Relaxed point defects in Th3Pt4 (R-3)

Each is one defect in a periodic cell, named by the atoms that it adds and removes. Nearby atoms may have rearranged, and its site needn't be the most stable one. Unless it was free, the lattice is the bulk crystal's, which may come from another functional.

One interstitial He atom (HePt8Th6), relaxed in r2SCAN with the lattice free:
15
Lattice="-0.1757 -0.1259 5.6243 -1.2564 -8.5922 13.28 7.1895 -3.1074 -13.2389" pbc="T T T"
Pt 6.516 -3.636 -6.501
Th 4.332 -3.279 -3.456
Th 4.686 -6.004 -0.852
Pt 3.49 -2.959 -0.609
Th 5.076 -9.292 1.346
Pt 1.208 -2.748 1.294
Pt 3.971 -6.441 1.858
Pt 1.795 -5.174 3.439
Th 0.644 -2.223 4.024
Pt 4.276 -8.934 4.128
Pt 2.127 -8.625 6.038
Th 1.152 -5.653 6.198
Th 1.329 -8.343 8.841
He -0.675 -4.375 10.505
Pt -0.885 -7.837 11.62
